Computed properties of CoPTe (Pmn21)

The starting structure is a guess, made by putting other elements into a known structure and scaling its cell.

How was it computed?
Structure relaxed by r2SCAN in our DFT code. Also run on that structure: BEEF-vdW (VASP). Relaxed separately: PBEsol (our DFT code) and the machine-learned potential PET-OMat-S.

Computing times, on virtual CPUs of a shared Intel Xeon server
Method | k-points | One run
r2SCAN (our DFT code) | 10×8×6 | 3 min on 2 CPUs
r2SCAN (VASP) | 10×8×6 | not given
PBEsol (our DFT code) | 10×8×6 | 2 min on 2 CPUs
BEEF-vdW (VASP) | 10×8×6 | not given
r2SCAN (our DFT code, second run) | 10×8×6 | 3 min on 1 CPU
HSE06 (our DFT code) | 10×8×6 | 3.8 min on 6 CPUs
PET-OMat-S | n/a | under 1 s on 1 CPU
PBEsol+DMFT (w2dynamics) | 10×8×6 | not given
One run is the wall time to compute the 6-atom cell from scratch, at fixed geometry with those k-points, plus any analysis of its bands, orbitals and charges, which differs between methods. DMFT's k-points and times are for primitive cells, which can have fewer atoms, and one run covers its bands and all the iterations of its loop.

The properties listed below are for a state with no moment on Co. The formation energy's elemental references include orthorhombic P. BEEF-vdW is a GGA with nonlocal correlation for dispersion forces, fitted with surface chemistry in mind. The density of states is a broadened average over interpolated bands, and can be 20% or more from the value at the Fermi level itself.

Where are the atoms?
The crystal is orthorhombic (Pmn21). Its primitive cell in JSON:
{"lattice_angstrom": [[3.6492, 0.0, 0.0], [0.0, 4.8015, 0.0], [0.0, 0.0, 5.838]], "species": ["P", "P", "Co", "Co", "Te", "Te"], "fractional": [[0.0, 0.4692, 0.369], [0.5, 0.5308, 0.869], [0.0, 0.2837, 0.0092], [0.5, 0.7163, 0.5092], [0.0, 0.0435, 0.6295], [0.5, 0.9565, 0.1295]]}

What does the calculation predict?
Property | r2SCAN | PBEsol | PET-OMat-S | BEEF-vdW
Formation energy (eV/atom) | −0.251 | −0.367 | −0.291 | n/a
Volume per atom (Å³) | 17.05 | 16.54 | 17.17 | n/a
Bulk modulus (GPa) | n/a | 138 | 121 | n/a
Density of states at E_F (states/eV per atom) | 0.14 | 0.25 | n/a | 0.22
Shear modulus (GPa) | n/a | 89 | 77 | n/a
Debye temperature from elasticity (K) | n/a | 453 | 424 | n/a
Highest phonon at Γ (cm⁻¹) | n/a | 375 | 355 | n/a

It has no band gap in r2SCAN. Dynamical mean-field theory (PBEsol+DMFT in w2dynamics; U = 7.3 eV and J = 0.88 eV on Co d; a static U of 2 eV on P p and 2 eV on Te p) describes the paramagnet at 600 K. Such results depend on U and J, and some true Mott insulators stay metals. The paramagnet is a Fermi liquid. It has a mass enhancement of 1.2 and no large unscreened d moment.

What is known of its stability?
At 0 K, PBEsol finds no imaginary vibration at the zone centre.